Relaxed structures: C2/c Ta6S(001) on Fm-3m Au(111)

1 cell of Ta6S(001) on 5 of Au(111), with [010] along [1-21]; the film is strained by +2.7% and −4.2% in the plane and +1.1% along its normal. The learned potential PET-MAD placed the film on the substrate, for up to three pairs of terminations. DFT then relaxed up to 6 Å on each side of the interface, with the rest of the substrate held and the rest of the film rigid, and the same atoms of each slab alone.

The interface (25 Au, 4 S and 24 Ta atoms), relaxed in r2SCAN+rVV10:
53
Lattice="0 5.0357 0 -7.2684 -2.5178 0 0 0 38.4" pbc="T T F"
Au -7.267 -0.842 7.293
Au -4.36 -0.842 7.293
Au -5.813 1.676 7.293
Au -2.906 1.676 7.293
Au -1.452 4.194 7.293
Au -5.814 -0.004 9.721
Au -2.907 -0.004 9.721
Au -4.361 2.514 9.721
Au -1.454 2.514 9.721
Au 0 5.032 9.721
Au -5.815 -1.679 12.092
Au -4.361 0.839 12.092
Au -1.454 0.839 12.092
Au -2.907 3.357 12.092
Au 0 3.357 12.092
Au -4.306 -0.821 14.409
Au -5.848 1.508 14.438
Au -0.015 1.579 14.541
Au -2.947 1.728 14.47
Au -1.415 4.183 14.463
Au -5.603 -1.906 16.551
Au -2.945 0.079 16.751
Au -1.547 2.594 16.8
Au -6.094 0.589 17.667
Ta -0.457 0.44 18.199
Au -3.854 3.025 18.504
Ta -3.169 0.534 19.409
Ta -1.123 2.989 19.523
Ta -5.841 -0.77 20.153
Ta -5.818 1.766 20.202
Ta -1.084 0.467 21.23
Ta -3.23 3.071 21.3
Ta -4.24 0.459 22.168
Ta -0.148 3.07 22.294
Ta -5.715 3.018 22.945
S -2.232 1.683 23.035
S -5.777 0.322 24.087
Ta -2.344 4.102 24.109
Ta -0.595 1.537 24.79
Ta -3.827 1.625 24.899
Ta -6.889 1.626 25.875
Ta -4.789 -1.01 25.954
Ta -2.216 0.336 26.81
Ta -2.154 2.85 26.818
Ta -6.856 -1.004 27.764
Ta -4.814 1.566 27.808
Ta -3.742 -0.943 28.805
Ta -0.604 4.168 28.792
Ta -2.297 1.645 29.437
S -6.174 0.252 29.845
Ta -5.567 2.748 30.243
S -2.008 -0.591 30.791
Ta -4.16 0.412 31.065

The strained slab of C2/c Ta6S(001) alone (4 S and 24 Ta atoms), relaxed in r2SCAN+rVV10:
28
Lattice="0 5.0357 0 -7.2684 -2.5178 0 0 0 25.6" pbc="T T F"
Ta -0.383 0.455 6.51
Ta -2.97 0.492 7.43
Ta -1.077 2.983 7.492
Ta -5.752 -0.783 8.119
Ta -5.745 1.744 8.183
Ta -3.125 3.083 9.188
Ta -0.999 0.464 9.3
Ta -4.165 0.447 10.129
Ta -0.068 3.045 10.291
Ta -5.63 3.004 10.919
S -2.205 1.716 11.028
S -5.701 0.276 12.078
Ta -2.295 4.061 12.099
Ta -0.547 1.496 12.78
Ta -3.779 1.584 12.888
Ta -4.74 -1.051 13.943
Ta -6.841 1.584 13.864
Ta -2.167 0.295 14.8
Ta -2.106 2.809 14.808
Ta -6.807 -1.045 15.753
Ta -4.766 1.524 15.797
Ta -3.693 -0.984 16.794
Ta -0.556 4.126 16.782
Ta -2.248 1.603 17.427
S -6.126 0.211 17.834
Ta -5.519 2.706 18.232
S -1.96 -0.632 18.78
Ta -4.112 0.37 19.055
